Relaxed surfaces of MoTe2 (Pmn21)

Miller indices refer to the conventional cell with roughly a = 3.5 Å, b = 6.4 Å, c = 14.2 Å. A slab's termination, or an adsorbate's site, needn't be the most stable one. Unless it was free, the lattice is the bulk crystal's, which may come from another functional.

A (001) slab with O added as an adsorbate (8 Mo, 1 O and 16 Te atoms), relaxed in r2SCAN+rVV10 with the first 12 atoms held:
25
Lattice="-6.9878 0 0 -3.4939 -6.3236 0 0 0 25.7599" pbc="T T F"
Te -8.735 -5.415 6.043
Te -5.241 -5.415 6.043
Te -6.988 -2.208 6.624
Te -3.494 -2.208 6.624
Mo -6.988 -6.054 7.992
Mo -3.494 -6.054 7.992
Mo -8.735 -3.775 8.194
Mo -5.241 -3.775 8.194
Te -5.241 -1.295 9.542
Te -1.747 -1.295 9.542
Te -6.988 -4.415 10.147
Te -3.494 -4.415 10.147
Te -6.988 -1.052 13.16
Te -3.494 -1.05 13.197
Te -8.741 -4.238 13.799
Te -5.234 -4.238 13.799
Mo -5.278 -0.413 15.128
Mo -1.71 -0.413 15.128
Mo -6.988 -2.654 15.354
Mo -3.494 -2.672 15.357
Te -6.988 -5.137 16.543
Te -3.494 -5.164 16.733
Te -5.242 -2.014 17.307
Te -1.746 -2.014 17.307
O -6.988 -5.442 18.347

A (001) slab with O2H added as an adsorbate (1 H, 8 Mo, 2 O and 16 Te atoms), relaxed in r2SCAN+rVV10 with the first 12 atoms held:
27
Lattice="-6.9878 0 0 -3.4939 -6.3236 0 0 0 25.7599" pbc="T T F"
Te -5.241 -1.908 6.042
Te -1.747 -1.908 6.042
Te -6.988 -5.028 6.622
Te -3.494 -5.028 6.622
Mo -6.988 -2.548 7.989
Mo -3.494 -2.548 7.989
Mo -5.241 -0.268 8.195
Mo -1.747 -0.268 8.195
Te -8.735 -4.11 9.539
Te -5.241 -4.11 9.539
Te -6.988 -0.917 10.147
Te -3.494 -0.917 10.147
Te -3.498 -4.523 13.065
Te -6.994 -4.364 13.27
Te -5.184 -1.301 13.747
Te -1.809 -1.307 13.757
Mo -8.947 -3.788 15.119
Mo -5.041 -3.78 15.113
Mo -3.497 -6.073 15.292
Mo -6.992 -6.013 15.36
Te -6.985 -2.293 16.3
Te -3.503 -2.196 16.782
Te -8.773 -5.414 17.273
Te -5.213 -5.396 17.269
O -6.803 -2.644 18.318
H -1.535 -2.497 19.1
O -7.776 -1.877 19.05

A (001) slab (8 Mo and 16 Te atoms), relaxed in r2SCAN+rVV10 with the first 12 atoms held:
24
Lattice="-6.9878 0 0 -3.4939 -6.3236 0 0 0 25.7599" pbc="T T F"
Te -5.241 -1.908 6.042
Te -1.747 -1.908 6.042
Te -6.988 -5.028 6.622
Te -3.494 -5.028 6.622
Mo -6.988 -2.548 7.989
Mo -3.494 -2.548 7.989
Mo -5.241 -0.268 8.195
Mo -1.747 -0.268 8.195
Te -8.735 -4.11 9.539
Te -5.241 -4.11 9.539
Te -6.988 -0.917 10.147
Te -3.494 -0.917 10.147
Te -7.001 -4.393 13.092
Te -3.507 -4.396 13.093
Te -5.254 -1.282 13.695
Te -1.76 -1.283 13.695
Mo -8.747 -3.759 15.044
Mo -5.255 -3.759 15.044
Mo -7.001 -6.043 15.239
Mo -3.507 -6.044 15.239
Te -7.001 -2.197 16.611
Te -3.508 -2.196 16.611
Te -8.748 -5.408 17.187
Te -5.255 -5.408 17.187
